Relaxed structures: Ag(001) on VN(110) (rock salt structure)

The metal film is strained to fit the substrate, and the learned potential PET-MAD placed it. DFT then relaxed the substrate's upper half and the film's two nearest planes, with the rest of the film rigid.

The substrate's slab alone (36 N and 36 V atoms), relaxed in r2SCAN+rVV10:
72
Lattice="-8.682 0 0 -2.894 -8.1855 0 0 0 27.04" pbc="T T F"
N -10.124 -8.184 5.5
N -7.23 -8.184 5.5
N -4.336 -8.184 5.5
N -10.124 -4.091 5.5
N -7.23 -4.091 5.5
N -4.336 -4.091 5.5
V -10.125 -6.138 5.753
V -7.231 -6.138 5.753
V -4.337 -6.138 5.753
V -7.231 -2.046 5.753
V -4.337 -2.046 5.753
V -1.443 -2.046 5.753
V -8.674 -4.096 6.801
V -5.78 -4.096 6.801
V -2.886 -4.096 6.801
V -8.674 -0.004 6.801
V -5.78 -0.004 6.801
V -2.886 -0.004 6.801
N -8.679 -6.143 6.971
N -5.785 -6.143 6.971
N -2.891 -6.143 6.971
N -8.679 -2.05 6.971
N -5.785 -2.05 6.971
N -2.891 -2.05 6.971
V -10.129 -6.139 8.432
V -7.235 -6.139 8.432
V -4.341 -6.139 8.432
N -7.235 -4.093 8.432
N -4.341 -4.093 8.432
N -1.447 -4.093 8.432
V -7.235 -2.046 8.432
V -4.341 -2.046 8.432
V -1.447 -2.046 8.432
N -7.235 0 8.432
N -4.341 0 8.432
N -1.447 0 8.432
V -8.686 -8.08 9.815
V -5.787 -8.084 9.809
V -2.893 -8.07 9.812
V -8.681 -4.226 9.803
V -5.795 -4.215 9.809
V -2.888 -4.214 9.812
N -8.682 -6.149 9.937
N -5.788 -6.147 9.936
N -2.894 -6.142 9.937
N -8.682 -2.051 9.855
N -5.789 -2.051 9.857
N -2.893 -2.052 9.858
N -10.132 -8.17 11.315
N -7.235 -8.169 11.313
N -4.341 -8.173 11.313
N -10.124 -4.118 11.313
N -7.24 -4.115 11.312
N -4.344 -4.116 11.309
V -7.241 -2.05 11.403
V -4.343 -2.05 11.405
V -1.441 -2.052 11.406
V -10.13 -6.144 11.666
V -7.236 -6.137 11.665
V -4.345 -6.144 11.662
V -8.682 -3.952 12.54
V -5.791 -3.956 12.533
V -2.895 -3.961 12.53
V -5.788 -0.15 12.535
V -8.685 -0.141 12.536
V -2.895 -0.148 12.535
N -8.683 -6.146 12.814
N -5.789 -6.144 12.814
N -2.897 -6.14 12.816
N -5.79 -2.053 12.83
N -2.895 -2.053 12.826
N -8.682 -2.048 12.836

The strained film alone (36 Ag atoms), relaxed in r2SCAN+rVV10:
36
Lattice="-8.682 0 0 -2.894 -8.1855 0 0 0 27.04" pbc="T T F"
Ag -4.846 -7.341 14.857
Ag -3.903 -4.604 14.865
Ag -2.931 -1.866 14.858
Ag -7.753 -7.811 15.172
Ag -10.64 -6.804 15.181
Ag -6.812 -5.074 15.176
Ag -9.683 -4.078 15.172
Ag -5.823 -2.359 15.176
Ag -8.699 -1.36 15.175
Ag -8.715 -5.947 17.184
Ag -7.749 -3.217 17.196
Ag -6.784 -0.489 17.189
Ag -3.57 -7.765 17.323
Ag -6.132 -6.837 17.308
Ag -2.607 -5.034 17.325
Ag -5.171 -4.113 17.321
Ag -1.642 -2.309 17.318
Ag -4.206 -1.385 17.317
Ag -7.91 -7.762 19.4
Ag -10.483 -6.852 19.4
Ag -4.373 -5.943 19.4
Ag -6.946 -5.033 19.4
Ag -9.518 -4.124 19.4
Ag -3.409 -3.214 19.4
Ag -5.981 -2.305 19.4
Ag -8.553 -1.395 19.4
Ag -2.444 -0.486 19.4
Ag -3.569 -7.762 21.437
Ag -6.142 -6.852 21.437
Ag -8.714 -5.943 21.437
Ag -2.605 -5.033 21.437
Ag -5.177 -4.124 21.437
Ag -7.75 -3.214 21.437
Ag -1.64 -2.305 21.437
Ag -4.212 -1.395 21.437
Ag -6.785 -0.486 21.437

The substrate's slab alone (36 N and 36 V atoms), relaxed in r2SCAN+rVV10:
72
Lattice="-8.682 0 0 -2.894 -8.1855 0 0 0 27.04" pbc="T T F"
N -10.124 -8.184 5.5
N -7.23 -8.184 5.5
N -4.336 -8.184 5.5
N -10.124 -4.091 5.5
N -7.23 -4.091 5.5
N -4.336 -4.091 5.5
V -10.125 -6.138 5.753
V -7.231 -6.138 5.753
V -4.337 -6.138 5.753
V -7.231 -2.046 5.753
V -4.337 -2.046 5.753
V -1.443 -2.046 5.753
V -8.674 -4.096 6.801
V -5.78 -4.096 6.801
V -2.886 -4.096 6.801
V -8.674 -0.004 6.801
V -5.78 -0.004 6.801
V -2.886 -0.004 6.801
N -8.679 -6.143 6.971
N -5.785 -6.143 6.971
N -2.891 -6.143 6.971
N -8.679 -2.05 6.971
N -5.785 -2.05 6.971
N -2.891 -2.05 6.971
V -10.129 -6.139 8.432
V -7.235 -6.139 8.432
V -4.341 -6.139 8.432
N -7.235 -4.093 8.432
N -4.341 -4.093 8.432
N -1.447 -4.093 8.432
V -7.235 -2.046 8.432
V -4.341 -2.046 8.432
V -1.447 -2.046 8.432
N -7.235 0 8.432
N -4.341 0 8.432
N -1.447 0 8.432
V -8.681 -4.099 9.809
V -5.787 -4.099 9.809
V -2.893 -4.099 9.809
V -8.681 -0.006 9.809
V -5.787 -0.006 9.809
V -2.893 -0.006 9.809
N -8.683 -6.144 9.898
N -5.789 -6.144 9.898
N -2.895 -6.144 9.898
N -8.683 -2.051 9.898
N -5.789 -2.051 9.898
N -2.895 -2.051 9.898
N -7.237 -4.097 11.313
N -4.343 -4.097 11.313
N -1.449 -4.097 11.313
N -7.237 -0.004 11.313
N -4.343 -0.004 11.313
N -1.449 -0.004 11.313
V -10.133 -6.143 11.511
V -7.239 -6.143 11.511
V -4.345 -6.143 11.511
V -7.239 -2.05 11.511
V -4.345 -2.05 11.511
V -1.451 -2.05 11.511
V -8.685 -4.096 12.537
V -5.791 -4.096 12.537
V -2.897 -4.096 12.537
V -5.791 -0.003 12.537
V -2.897 -0.003 12.537
V -0.003 -0.003 12.537
N -8.685 -6.142 12.807
N -5.791 -6.142 12.807
N -2.897 -6.142 12.807
N -8.685 -2.049 12.807
N -5.791 -2.049 12.807
N -2.897 -2.049 12.807

The strained film alone (36 Ag atoms), relaxed in r2SCAN+rVV10:
36
Lattice="-8.682 0 0 -2.894 -8.1855 0 0 0 27.04" pbc="T T F"
Ag -7.264 -7.73 14.894
Ag -9.836 -6.82 14.894
Ag -3.727 -5.911 14.894
Ag -6.299 -5.001 14.894
Ag -8.872 -4.092 14.894
Ag -2.762 -3.182 14.894
Ag -5.335 -2.273 14.894
Ag -7.907 -1.363 14.894
Ag -1.798 -0.454 14.894
Ag -2.922 -7.731 16.992
Ag -5.495 -6.821 16.992
Ag -8.067 -5.912 16.992
Ag -1.958 -5.002 16.992
Ag -4.53 -4.093 16.992
Ag -7.103 -3.183 16.992
Ag -0.993 -2.274 16.992
Ag -3.566 -1.364 16.992
Ag -6.138 -0.455 16.992
Ag -7.263 -7.731 19.128
Ag -9.836 -6.822 19.128
Ag -3.726 -5.912 19.128
Ag -6.299 -5.003 19.128
Ag -8.871 -4.093 19.128
Ag -2.762 -3.183 19.128
Ag -5.334 -2.274 19.128
Ag -7.906 -1.365 19.128
Ag -1.797 -0.455 19.128
Ag -2.922 -7.731 21.166
Ag -5.495 -6.822 21.166
Ag -8.067 -5.912 21.166
Ag -1.958 -5.003 21.166
Ag -4.53 -4.093 21.166
Ag -7.103 -3.183 21.166
Ag -0.993 -2.274 21.166
Ag -3.565 -1.365 21.166
Ag -6.138 -0.455 21.166
